Relaxed surfaces of AlF3 (P4/nmm)

Miller indices refer to the conventional cell with roughly a = 10.2 Å, c = 7.2 Å. A slab's termination, or an adsorbate's site, needn't be the most stable one. Unless it was free, the lattice is the bulk crystal's, which may come from another functional.

A (001) slab (32 Al and 96 F atoms), relaxed in r2SCAN:
128
Lattice="10.1996 0 0 0 10.1996 0 0 0 30.6288" pbc="T T F"
F 2.549 2.766 7.157
F 2.508 6.066 7.801
F 8.735 2.84 7.957
F 2.597 0.485 8.507
F 6.54 1.267 8.544
Al 2.544 2.455 8.769
F 0.766 2.216 8.992
F 4.341 2.4 8.998
Al 2.523 5.889 9.425
F 7.592 7.615 9.391
Al 9.285 2.587 9.481
F 2.456 4.129 9.458
F 2.583 7.837 9.484
Al 6.008 2.382 9.635
Al 2.577 9.503 9.689
F 7.655 2.771 10.24
F 5.632 4.058 10.236
F 9.77 4.091 10.274
F 3.902 5.905 10.517
F 2.563 1.959 10.628
F 1.196 6.004 10.578
F 1.168 9.732 10.593
F 3.994 9.75 10.571
F 9.509 1.28 10.719
Al 7.628 7.72 11.046
F 5.644 1.442 11.083
F 8.975 9.015 11.086
F 6.373 9.126 11.156
F 6.291 6.417 11.272
F 8.938 6.373 11.253
Al 5.127 5.084 11.624
Al 10.178 5.134 11.664
Al 10.084 10.189 11.849
Al 5.135 10.16 11.946
F 3.879 3.726 12.057
F 1.279 3.821 12.094
Al 2.532 2.46 12.352
F 1.121 1.198 12.538
F 3.763 1.051 12.631
F 8.973 4.305 12.711
F 6.359 4.35 12.709
F 4.532 8.685 12.767
F 0.537 8.815 12.833
F 7.654 7.851 12.904
F 4.517 6.065 13.006
F 0.487 6.154 13.041
F 8.879 0.337 13.099
F 6.23 0.307 13.276
F 7.602 2.381 13.526
F 2.522 7.457 13.47
Al 7.661 4.113 13.931
F 2.555 2.831 14.109
Al 4.204 7.478 14.065
Al 0.862 7.562 14.096
Al 7.615 0.777 14.301
F 7.697 5.827 14.392
F 5.868 7.532 14.67
Al 7.642 7.587 14.692
F 9.414 7.626 14.717
F 7.621 9.347 14.999
F 3.8 8.878 15.123
F 6.406 3.842 15.213
F 8.919 3.783 15.194
F 1.293 8.924 15.195
F 8.906 1.275 15.433
F 1.281 6.417 15.435
F 3.793 6.357 15.415
F 6.4 1.322 15.506
F 2.578 0.853 15.63
F 0.785 2.573 15.912
Al 2.557 2.613 15.937
F 4.331 2.668 15.959
F 2.502 4.373 16.237
Al 2.585 9.423 16.328
Al 9.338 2.638 16.533
F 7.644 7.369 16.52
Al 5.995 2.721 16.564
Al 2.538 6.086 16.697
F 2.597 7.818 17.102
F 7.677 2.742 17.159
F 3.97 9.893 17.353
F 1.321 9.862 17.529
F 9.713 4.045 17.587
F 5.683 4.135 17.623
F 2.545 2.348 17.725
F 9.663 1.384 17.796
F 5.668 1.515 17.862
F 3.841 5.849 17.92
F 1.227 5.894 17.918
F 6.436 9.148 17.998
F 9.079 9.001 18.091
Al 7.667 7.739 18.277
F 8.92 6.379 18.534
F 6.321 6.473 18.571
Al 5.065 0.04 18.682
Al 0.116 0.011 18.779
Al 0.021 5.065 18.964
Al 5.072 5.115 19.004
F 1.262 3.827 19.375
F 3.909 3.783 19.357
F 3.827 1.073 19.473
F 1.224 1.185 19.543
F 4.556 8.758 19.546
Al 2.571 2.479 19.583
F 0.69 8.92 19.91
F 9.032 0.467 20.036
F 7.637 8.241 20
F 6.205 0.449 20.058
F 9.004 4.196 20.051
F 6.298 4.294 20.112
F 0.429 6.108 20.355
F 4.567 6.142 20.393
F 2.544 7.428 20.389
Al 7.623 0.696 20.939
Al 4.192 7.817 20.994
F 7.616 2.363 21.145
Al 0.914 7.613 21.148
F 2.607 2.584 21.238
Al 7.676 4.31 21.204
F 7.744 6.071 21.171
F 5.859 7.8 21.631
F 9.434 7.983 21.637
Al 7.655 7.744 21.86
F 3.66 8.933 22.085
F 7.602 9.714 22.121
F 1.465 7.359 22.672
F 7.692 4.133 22.828
F 7.65 7.433 23.472

A (001) slab with F2 beyond the crystal's formula (64 Al and 194 F atoms), relaxed in r2SCAN:
258
Lattice="14.4243 0 0 0 14.4243 0 0 0 28.2968" pbc="T T F"
F 3.45 0.07 5.954
F 8.301 9.716 6.575
F 1.073 11.407 6.73
F 1.299 3.024 6.84
F 7.676 4.71 6.784
F 13.112 3.818 6.853
F 12.888 10.681 6.854
F 7.298 2.041 7.27
F 0.03 8.71 7.271
F 12.192 6.012 7.448
F 5.104 13.035 7.363
F 11.889 8.447 7.547
Al 3.645 14.412 7.602
F 4.965 1.216 7.713
F 9.747 5.776 7.666
Al 10.888 7.093 7.888
F 2.555 13.015 7.895
F 9.501 8.172 8.086
Al 13.276 9.6 8.135
F 2.401 1.141 8.154
Al 13.174 4.708 8.247
F 3.668 7.178 8.205
Al 8.393 9.572 8.208
F 10.763 14.388 8.171
Al 8.3 4.81 8.303
F 7.106 10.983 8.269
Al 1.199 11.897 8.304
Al 6.149 2.345 8.422
Al 1.213 2.468 8.383
Al 5.916 12.149 8.519
F 14.393 10.787 8.942
F 14.421 3.678 8.964
F 4.742 3.211 9.128
F 7.059 3.766 9.061
F 0.349 13.235 9.088
F 7.661 6.203 9.163
F 11.938 10.357 9.189
F 0.214 1.295 9.253
F 11.898 4.197 9.338
F 13.864 6.005 9.285
F 9.412 10.444 9.325
F 7.398 8.697 9.366
F 4.775 11.27 9.39
F 4.062 14.138 9.443
F 9.427 4.078 9.481
F 6.76 13.251 9.469
F 2.28 3.207 9.551
F 11.114 6.926 9.578
F 13.644 8.485 9.617
F 2.271 11.214 9.552
Al 10.742 0.022 9.847
F 6.584 1.345 9.797
F 8.862 0.114 9.948
F 10.777 1.902 9.902
Al 3.529 7.218 9.88
F 1.656 7.285 9.866
F 3.595 9.083 9.954
F 10.693 12.569 10.011
F 12.603 14.375 10.037
F 3.557 5.366 10.054
F 5.425 7.208 10.093
Al 14.379 14.384 10.425
Al 3.692 3.621 10.545
Al 7.167 7.261 10.534
Al 10.842 10.818 10.479
Al 10.779 3.564 10.612
Al 14.403 7.178 10.575
Al 3.557 10.723 10.684
Al 7.268 0.014 10.78
F 1.829 14.414 10.857
F 3.78 1.783 11.03
F 8.984 7.283 10.992
F 10.878 9.009 11.05
Al 3.67 14.363 11.186
Al 10.848 7.166 11.312
F 3.593 12.479 11.31
F 10.726 5.283 11.37
F 12.698 7.042 11.449
F 5.544 14.251 11.466
F 12.219 3.077 11.578
F 5.084 4.028 11.575
F 0.644 5.811 11.597
F 6.911 5.865 11.628
F 12.189 11.261 11.578
F 14.133 13.022 11.551
F 10.651 0.09 11.683
F 14.025 1.131 11.744
F 3.434 7.292 11.724
F 4.972 10.286 11.682
F 7.888 13.044 11.704
F 9.672 11.143 11.807
F 9.687 2.969 11.908
F 2.576 3.978 11.908
F 0.536 8.316 11.862
F 6.778 8.393 11.854
F 2.435 10.152 11.916
F 7.793 1.141 12.016
F 0.148 3.482 12.265
F 0.062 10.705 12.313
F 7.304 10.738 12.345
F 7.353 3.552 12.384
Al 13.308 2.381 12.834
Al 6.14 4.771 12.838
Al 13.33 11.964 12.768
F 3.408 0.106 12.95
Al 1.268 4.713 12.893
Al 8.511 11.898 12.948
F 10.568 7.35 13.035
Al 1.169 9.516 13.026
Al 6.062 9.62 12.957
Al 8.47 2.384 13.114
F 12.194 13.234 13.222
F 4.931 5.993 13.287
F 12.06 1.281 13.407
Al 3.619 7.181 13.523
F 4.805 8.508 13.504
F 9.708 13.059 13.53
Al 10.872 14.398 13.456
F 2.412 5.884 13.572
F 2.3 8.36 13.743
F 9.593 1.178 13.759
F 12.628 3.617 13.983
F 14.414 5.355 13.985
F 0.056 12.592 14.027
F 5.458 3.642 14.063
F 7.249 5.409 14.122
F 5.459 10.887 14.074
F 12.625 10.89 14.055
F 7.305 12.61 14.088
F 14.388 1.803 14.175
F 1.754 3.57 14.234
F 14.331 9.027 14.208
F 1.753 10.75 14.222
F 9.012 10.746 14.242
F 7.223 1.857 14.311
F 9.009 3.595 14.314
F 7.156 9.044 14.27
F 12.044 6.035 14.538
F 4.912 13.276 14.554
F 4.8 1.328 14.725
Al 3.593 0.031 14.774
Al 10.765 7.238 14.841
F 11.928 8.577 14.766
F 2.407 13.129 14.793
F 9.576 5.931 14.89
F 2.281 1.22 15.01
F 9.442 8.402 15.075
Al 13.167 4.828 15.183
F 3.804 7.106 15.347
Al 13.126 9.739 15.349
Al 1.15 12.017 15.34
Al 6.043 12.121 15.271
F 11.069 14.286 15.262
Al 5.944 2.499 15.404
Al 1.072 2.441 15.458
Al 8.328 4.831 15.463
Al 8.307 9.673 15.528
F 14.284 3.66 15.913
F 7.064 3.731 16.031
F 7.15 10.932 15.984
F 14.332 10.898 15.952
F 13.844 6.071 16.281
F 4.636 3.235 16.389
F 11.949 4.243 16.389
F 4.777 11.484 16.38
F 0.434 13.243 16.443
F 6.676 13.32 16.435
F 11.965 10.493 16.49
F 7.611 6.081 16.553
F 10.985 7.122 16.614
F 13.749 8.592 16.593
F 2.241 11.35 16.615
F 3.778 14.344 16.573
F 0.301 1.347 16.669
F 6.568 1.401 16.7
F 2.128 3.184 16.722
F 9.417 4.135 16.719
F 7.503 8.614 16.746
F 9.447 10.375 16.718
F 8.938 0.17 16.847
F 1.668 7.385 16.831
F 10.911 1.929 16.926
Al 10.789 0.046 16.985
F 3.619 9.157 16.987
Al 3.542 7.273 17.111
F 10.759 12.627 17.246
F 3.432 5.429 17.267
F 12.652 14.354 17.305
F 5.384 7.223 17.439
Al 14.368 7.198 17.516
Al 3.655 10.913 17.613
Al 7.234 0.034 17.721
Al 10.857 3.649 17.684
Al 3.52 3.591 17.752
Al 10.795 10.819 17.818
Al 0.045 14.376 17.763
Al 7.257 7.253 17.872
F 1.787 0.004 18.204
F 3.656 1.847 18.242
F 12.774 7.098 18.349
F 9.034 7.262 18.26
F 10.944 9.068 18.286
F 3.617 12.554 18.342
F 10.859 5.31 18.395
Al 3.683 14.418 18.417
F 5.556 14.352 18.43
F 0.628 5.868 18.5
Al 10.895 7.19 18.45
F 10.523 0.286 18.718
F 4.932 4.005 18.745
F 4.942 10.422 18.745
F 7.993 13.152 18.68
F 12.209 3.134 18.816
F 0.452 8.386 18.828
F 3.15 7.499 18.854
F 2.437 10.367 18.907
F 14.238 12.939 18.93
F 7.773 1.207 19.012
F 9.738 3.015 18.959
F 6.998 5.917 19.044
F 12.224 11.193 18.972
F 13.976 1.009 19.134
F 9.698 11.279 19.108
F 0.154 3.446 19.236
F 2.47 4.001 19.169
F 6.864 8.401 19.209
F 7.215 3.534 19.333
F 7.244 10.85 19.355
Al 1.296 9.488 19.778
Al 5.999 4.744 19.914
Al 1.063 4.867 19.875
Al 13.337 2.403 19.994
Al 8.463 2.504 20.049
Al 6.013 9.739 19.993
F 0.106 10.653 20.028
F 3.544 0.034 20.092
F 4.811 6.071 20.143
F 10.873 7.249 20.126
Al 13.244 12.064 20.089
Al 8.36 12.036 20.161
F 12.136 13.465 20.211
Al 10.749 0.119 20.409
F 4.657 8.622 20.401
F 11.89 1.436 20.631
F 2.247 5.996 20.584
Al 3.567 7.225 20.694
F 9.748 13.189 20.75
F 9.444 1.2 20.849
F 2.109 8.602 20.934
F 14.339 5.172 21.027
F 7.182 12.926 21.025
F 8.525 3.394 21.444
F 8.749 10.955 21.442
F 13.961 2.502 21.512
F 5.913 4.188 21.457
F 6.139 10.229 21.567
F 13.335 11.92 21.722
F 3.762 7.143 22.343

A (001) slab with F2 beyond the crystal's formula (64 Al and 194 F atoms, net moment 1.9 μB), relaxed in r2SCAN:
258
Lattice="14.4243 0 0 0 14.4243 0 0 0 28.2968" pbc="T T F"
F 3.423 0.028 5.966
F 8.471 9.865 6.587
F 12.966 10.477 6.67
F 1.187 11.41 6.733
F 7.6 4.765 6.823
F 1.379 3.154 6.907
F 13.068 3.801 6.855
F 14.272 8.915 6.961
F 7.366 2.085 7.344
F 5.141 13.059 7.372
F 12.199 6.032 7.451
Al 3.664 0.014 7.597
F 11.847 8.448 7.617
F 4.998 1.237 7.655
F 9.75 5.707 7.677
Al 10.851 7.05 7.889
F 9.45 8.119 8.027
F 2.603 13.037 8.003
F 2.43 1.177 8.153
Al 13.158 4.677 8.243
F 3.675 7.193 8.202
Al 8.403 9.576 8.201
Al 13.205 9.593 8.191
F 10.77 14.364 8.173
Al 8.266 4.782 8.324
F 7.078 10.944 8.266
Al 1.242 11.909 8.293
Al 6.149 2.343 8.433
Al 1.228 2.488 8.395
Al 5.911 12.137 8.523
F 14.355 10.787 8.846
F 14.381 3.644 8.99
F 4.709 3.167 9.14
F 7.007 3.785 9.11
F 11.923 10.418 9.149
F 0.341 13.206 9.092
F 0.221 1.268 9.205
F 7.695 6.199 9.196
F 11.861 4.219 9.332
F 13.867 5.98 9.284
F 7.398 8.686 9.341
F 4.726 11.261 9.342
F 9.417 10.402 9.357
F 9.392 4.049 9.508
F 13.703 8.454 9.505
F 6.761 13.188 9.526
F 4.116 14.214 9.452
F 2.242 3.182 9.638
F 11.081 6.928 9.579
F 2.216 11.159 9.575
Al 10.734 0.023 9.83
F 6.562 1.313 9.795
F 1.652 7.267 9.847
F 8.85 0.108 9.947
F 10.777 1.901 9.913
Al 3.545 7.199 9.861
F 3.551 5.347 10.039
F 3.601 9.069 9.981
F 10.665 12.556 10.025
F 12.604 14.36 10.046
F 5.437 7.188 10.106
Al 14.385 14.391 10.407
Al 7.174 7.27 10.538
Al 10.833 10.831 10.502
Al 3.694 3.616 10.565
Al 10.77 3.561 10.615
Al -0.001 7.149 10.568
Al 3.553 10.72 10.674
F 1.838 0.005 10.836
Al 7.266 0.006 10.792
F 8.994 7.329 11.004
F 10.927 9.023 11.037
F 3.794 1.795 11.093
Al 3.679 14.375 11.188
Al 10.844 7.168 11.315
F 3.586 12.486 11.264
F 10.719 5.295 11.374
F 12.712 7.062 11.407
F 5.553 14.242 11.5
F 12.232 3.1 11.561
F 5.105 4.057 11.562
F 0.662 5.822 11.62
F 12.215 11.277 11.553
F 14.158 13.045 11.561
F 10.642 0.079 11.678
F 14.032 1.155 11.714
F 6.943 5.892 11.656
F 3.422 7.256 11.715
F 4.993 10.329 11.657
F 7.915 13.062 11.744
F 0.526 8.348 11.808
F 6.779 8.424 11.835
F 9.687 11.128 11.844
F 9.706 2.972 11.932
F 2.609 4 11.948
F 2.459 10.158 11.937
F 7.794 1.162 12.002
F 0.165 3.494 12.268
F 0.081 10.724 12.299
F 7.369 3.57 12.387
F 7.315 10.756 12.357
Al 13.314 2.392 12.815
Al 6.153 4.786 12.839
Al 13.349 11.982 12.764
Al 1.286 4.713 12.917
Al 6.058 9.641 12.944
F 3.392 0.063 12.956
F 10.573 7.348 13.036
Al 1.17 9.517 13.011
Al 8.521 11.903 12.976
Al 8.471 2.387 13.116
F 12.211 13.248 13.22
F 4.949 6.013 13.293
F 12.055 1.294 13.385
Al 10.876 14.403 13.446
Al 3.621 7.185 13.515
F 4.782 8.536 13.461
F 2.427 5.878 13.61
F 9.735 13.045 13.552
F 2.277 8.341 13.72
F 9.584 1.166 13.758
F 12.631 3.628 13.966
F 5.457 3.65 14.046
F -0.001 5.358 13.997
F 12.629 10.897 14.029
F 0.072 12.59 14.035
F 7.253 5.41 14.14
F 5.461 10.906 14.065
F 7.324 12.614 14.127
F 14.383 1.802 14.157
F 14.312 9.022 14.17
F 1.751 10.731 14.232
F 7.213 1.854 14.3
F 1.756 3.562 14.251
F 9.006 3.584 14.331
F 7.14 9.046 14.262
F 9.007 10.74 14.268
F 12.053 6.046 14.539
F 4.935 13.296 14.577
F 4.785 1.334 14.687
F 11.902 8.591 14.745
Al 3.591 0.027 14.781
F 2.43 13.101 14.836
F 9.582 5.918 14.912
Al 10.76 7.234 14.85
F 2.264 1.199 15.004
F 9.426 8.389 15.077
Al 13.166 4.826 15.181
F 3.82 7.149 15.341
Al 13.116 9.734 15.321
Al 6.042 12.119 15.285
F 11.064 14.288 15.261
Al 5.926 2.499 15.38
Al 1.154 11.996 15.353
Al 1.06 2.426 15.458
Al 8.323 4.82 15.481
Al 8.287 9.654 15.533
F 14.268 3.642 15.909
F 14.322 10.88 15.94
F 7.047 3.718 16.029
F 7.131 10.912 15.998
F 4.603 3.213 16.349
F 13.842 6.051 16.295
F 11.93 4.24 16.365
F 4.753 11.479 16.36
F 11.949 10.509 16.453
F 0.433 13.212 16.462
F 6.686 13.288 16.489
F 0.269 1.321 16.641
F 7.604 6.057 16.583
F 10.994 7.133 16.619
F 13.722 8.574 16.553
F 2.219 11.307 16.64
F 3.791 14.381 16.582
F 6.551 1.39 16.677
F 2.107 3.155 16.735
F 9.405 4.112 16.735
F 7.479 8.592 16.736
F 9.421 10.359 16.743
F 1.66 7.395 16.797
F 8.925 0.15 16.89
F 10.917 1.917 16.923
Al 10.793 0.044 16.982
F 3.627 9.15 17.033
Al 3.533 7.262 17.109
F 3.418 5.418 17.203
F 10.709 12.614 17.259
F 12.643 14.307 17.293
F 5.374 7.207 17.461
Al 14.37 7.207 17.505
Al 3.659 10.916 17.623
Al 7.213 0.064 17.728
Al 3.518 3.596 17.732
Al 10.866 3.651 17.682
Al 10.804 10.806 17.795
Al 0.038 14.367 17.759
Al 7.252 7.246 17.89
F 1.775 0.024 18.191
F 3.661 1.866 18.258
F 9.032 7.276 18.251
F 10.972 9.08 18.272
F 3.611 12.567 18.316
Al 3.667 0.014 18.436
F 10.859 5.311 18.384
F 12.787 7.104 18.35
F 5.56 14.37 18.45
F 0.651 5.9 18.502
Al 10.902 7.189 18.467
F 10.555 0.284 18.718
F 4.97 4.031 18.659
F 4.996 10.478 18.722
F 12.244 3.163 18.789
F 3.096 7.423 18.844
F 0.451 8.448 18.771
F 7.934 13.182 18.792
F 12.219 11.235 18.94
F 7.769 1.232 19.013
F 9.776 2.993 18.965
F 2.486 10.375 18.955
F 14.239 12.951 18.956
F 13.941 1.013 19.1
F 6.991 5.944 19.092
F 9.713 11.219 19.147
F 0.205 3.428 19.187
F 2.503 4.045 19.157
F 6.871 8.431 19.205
F 7.256 3.568 19.306
F 7.282 10.85 19.451
Al 1.301 9.5 19.774
Al 5.985 4.724 19.902
Al 1.064 4.869 19.863
Al 13.371 2.43 19.973
Al 5.97 9.727 20.004
F 0.134 10.693 20.031
F 3.537 0.019 20.095
Al 8.479 2.535 20.054
F 4.783 6.035 20.144
F 10.867 7.272 20.124
Al 8.431 12.043 20.106
Al 13.233 12.06 20.095
F 4.61 8.6 20.294
F 12.186 13.517 20.27
Al 10.786 0.162 20.408
F 11.886 1.505 20.62
F 2.214 5.976 20.642
Al 3.549 7.198 20.7
F 9.789 13.188 20.68
F 9.437 1.18 20.846
F 2.071 8.578 20.925
F 14.27 5.128 20.953
F 7.364 12.721 21.336
F 8.569 3.412 21.441
F 5.833 4.058 21.39
F 14.037 2.447 21.474
F 6.025 10.227 21.563
F 8.671 11.16 21.627
F 13.165 11.771 21.71
F 3.789 7.184 22.33

A (001) slab with F2 beyond the crystal's formula (32 Al and 98 F atoms), relaxed in r2SCAN:
130
Lattice="10.1996 0 0 0 10.1996 0 0 0 28.2968" pbc="T T F"
F 8.825 2.819 6.66
F 2.904 6.459 6.703
F 1.727 8.845 6.904
F 6.479 3.771 7.007
F 6.291 1.261 7.057
F 0.827 2.34 7.537
F 2.728 0.795 7.59
F 4.247 2.742 7.641
F 2.308 4.269 7.674
Al 2.545 2.53 7.831
F 7.624 7.667 8.134
Al 9.327 2.547 8.224
Al 6.044 2.554 8.16
Al 2.589 5.984 8.256
Al 2.496 9.319 8.294
F 7.707 2.469 8.898
F 2.67 7.65 8.913
F 9.785 3.903 9.243
F 3.938 5.511 9.246
F 3.984 9.633 9.201
F 9.703 1.179 9.287
F 1.208 5.764 9.346
F 5.754 3.85 9.431
F 5.534 1.353 9.462
F 2.43 2.474 9.539
F 1.327 9.752 9.512
Al 7.656 7.675 9.825
F 8.947 6.303 9.897
F 9.049 8.95 9.893
F 6.4 9.06 9.949
F 6.307 6.376 9.976
Al 5.145 5.073 10.536
Al 10.179 5.145 10.542
Al 5.088 10.198 10.525
Al 10.143 0.016 10.601
F 3.713 1.119 11.202
F 3.879 3.789 11.155
F 1.258 3.946 11.204
F 1.089 1.326 11.319
Al 2.52 2.54 11.307
F 8.94 4.468 11.638
F 4.409 6.274 11.634
F 4.529 8.871 11.618
F 8.806 0.517 11.68
F 7.726 7.687 11.652
F 6.191 0.567 11.808
F 6.321 4.628 11.81
F 0.429 6.383 11.773
F 0.504 9.023 11.796
F 7.566 2.548 12.331
F 2.487 7.65 12.303
Al 4.179 7.588 12.837
Al 7.544 0.883 12.933
Al 7.675 4.212 12.912
F 2.625 2.593 13.048
Al 0.846 7.695 12.957
F 5.867 7.479 13.362
Al 7.634 7.647 13.441
F 7.816 5.882 13.451
F 7.485 9.414 13.508
F 9.4 7.798 13.569
F 8.853 1.252 14.118
F 8.971 3.76 14.098
F 3.737 6.336 14.08
F 3.863 8.857 14.083
F 6.337 1.342 14.214
F 6.463 3.864 14.216
F 1.228 6.439 14.198
F 1.346 8.948 14.178
F 0.8 2.401 14.728
F 2.714 0.785 14.789
F 2.383 4.317 14.845
Al 2.565 2.552 14.856
F 4.333 2.72 14.934
F 7.575 7.607 15.249
Al 9.353 2.504 15.34
Al 2.524 5.987 15.384
Al 2.655 9.317 15.364
Al 6.021 2.612 15.46
F 7.713 2.55 15.994
F 2.633 7.652 15.966
F 9.696 1.177 16.5
F 9.771 3.817 16.524
F 3.878 5.572 16.487
F 4.009 9.632 16.489
F 2.474 2.513 16.645
F 1.394 9.683 16.617
F 5.67 1.328 16.679
F 5.79 3.925 16.663
F 1.259 5.732 16.659
Al 7.679 7.659 16.99
F 9.11 8.874 16.978
F 8.942 6.253 17.093
F 6.32 6.41 17.141
F 6.486 9.081 17.095
Al 0.057 10.183 17.696
Al 5.111 0.002 17.772
Al 0.02 5.055 17.755
Al 5.054 5.126 17.761
F 3.8 1.14 18.348
F 3.893 3.823 18.321
F 1.15 1.249 18.403
F 1.253 3.897 18.4
Al 2.543 2.524 18.472
F 8.872 0.448 18.785
F 7.769 7.725 18.758
F 4.666 8.847 18.835
F 4.446 6.35 18.866
F 8.992 4.435 18.951
F 0.496 9.02 19.01
F 6.216 0.567 19.096
F 6.261 4.688 19.051
F 0.415 6.297 19.054
F 7.53 2.55 19.384
F 2.492 7.731 19.399
Al 7.703 0.881 20.003
Al 7.61 4.216 20.041
Al 4.156 7.646 20.137
Al 0.872 7.653 20.073
F 2.576 2.533 20.163
Al 7.654 7.669 20.465
F 7.892 5.931 20.622
F 5.952 7.458 20.656
F 7.471 9.405 20.707
F 9.372 7.859 20.76
F 3.908 8.938 21.24
F 3.721 6.429 21.29
F 8.472 1.354 21.393
F 7.295 3.741 21.594
F 1.374 7.381 21.637

A (001) slab with F2 beyond the crystal's formula (32 Al and 98 F atoms, net moment 2 μB), relaxed in r2SCAN:
130
Lattice="10.1996 0 0 0 10.1996 0 0 0 28.2968" pbc="T T F"
F 8.99 2.766 6.718
F 2.133 8.807 6.73
F 6.423 1.623 6.769
F 6.454 3.654 6.832
F 3.469 6.348 6.95
F 4.263 2.723 7.48
F 2.32 4.243 7.608
F 2.793 0.797 7.692
F 0.869 2.275 7.911
Al 2.586 2.528 7.884
Al 5.955 2.591 8.177
F 7.691 7.638 8.15
Al 9.289 2.519 8.31
Al 2.632 5.935 8.301
Al 2.516 9.266 8.26
F 7.597 2.564 8.876
F 2.491 7.606 8.93
F 1.095 5.669 9.17
F 1.144 9.72 9.24
F 9.433 1.076 9.306
F 5.475 1.234 9.26
F 5.566 3.839 9.395
F 9.679 3.818 9.416
F 3.866 9.539 9.387
F 2.831 2.644 9.573
F 3.726 5.467 9.577
Al 7.602 7.603 9.809
F 6.213 6.315 9.876
F 6.338 9.007 9.902
F 8.886 6.228 9.982
F 8.998 8.865 10.057
Al 0.02 5.146 10.534
Al 5.118 10.174 10.544
Al 10.155 10.173 10.526
Al 5.145 5.064 10.642
F 1.186 1.344 11.023
F 1.369 3.969 11.137
F 3.827 1.141 11.268
Al 2.592 2.555 11.322
F 3.995 3.783 11.446
F 6.377 0.663 11.614
F 0.624 6.454 11.594
F 6.515 4.607 11.703
F 7.503 7.569 11.653
F 0.742 9.068 11.665
F 9 0.517 11.773
F 9.144 4.548 11.831
F 4.623 6.297 11.822
F 4.708 8.938 11.811
F 7.754 2.573 12.322
F 2.638 7.674 12.32
Al 0.944 7.725 12.839
Al 7.634 0.901 12.885
Al 7.768 4.23 12.946
Al 4.277 7.622 12.981
F 2.367 2.46 13.052
F 9.438 7.816 13.29
Al 7.672 7.656 13.432
F 7.509 9.423 13.405
F 7.825 5.891 13.543
F 5.912 7.52 13.641
F 6.336 1.332 14.072
F 6.451 3.841 14.114
F 1.23 6.44 14.069
F 1.35 8.958 14.108
F 8.85 1.242 14.188
F 8.97 3.76 14.228
F 3.749 6.358 14.182
F 3.864 8.868 14.225
F 4.288 2.68 14.656
F 2.374 4.309 14.753
F 2.69 0.777 14.892
Al 2.528 2.543 14.865
F 0.762 2.384 15.007
F 7.833 7.74 15.245
Al 5.922 2.577 15.316
Al 2.432 5.97 15.351
Al 2.566 9.299 15.412
Al 9.255 2.474 15.458
F 7.562 2.526 15.977
F 2.445 7.627 15.974
F 5.492 1.261 16.486
F 5.576 3.903 16.475
F 1.055 5.651 16.465
F 1.2 9.683 16.524
F 9.458 1.132 16.632
F 2.697 2.631 16.644
F 3.685 5.593 16.594
F 9.575 3.745 16.703
F 3.823 9.537 16.683
F 6.204 6.417 16.851
Al 7.608 7.644 16.975
F 6.373 9.059 17.029
F 8.831 6.231 17.16
F 9.013 8.856 17.273
Al 5.055 5.135 17.655
Al 0.045 0.026 17.771
Al 5.081 0.026 17.753
Al 10.18 5.054 17.763
F 1.201 1.334 18.24
F 1.313 3.972 18.315
F 3.862 1.193 18.395
F 3.987 3.884 18.421
Al 2.598 2.596 18.487
F 6.473 4.733 18.719
F 7.368 7.555 18.724
F 6.333 0.66 18.91
F 0.521 6.382 18.881
F 4.634 6.36 18.902
F 4.725 8.966 19.037
F 0.767 9.124 18.991
F 9.055 0.48 19.056
F 9.105 4.531 19.127
F 7.709 2.594 19.367
F 2.603 7.636 19.421
Al 7.684 0.933 20.037
Al 7.568 4.264 19.996
Al 0.91 7.68 19.987
F 2.509 2.562 20.146
Al 4.244 7.609 20.12
Al 7.614 7.671 20.413
F 9.33 7.925 20.386
F 7.407 9.403 20.605
F 7.879 5.957 20.688
F 5.936 7.477 20.816
F 6.731 3.852 21.347
F 3.746 6.546 21.465
F 3.776 8.577 21.528
F 8.066 1.393 21.566
F 1.209 7.434 21.579
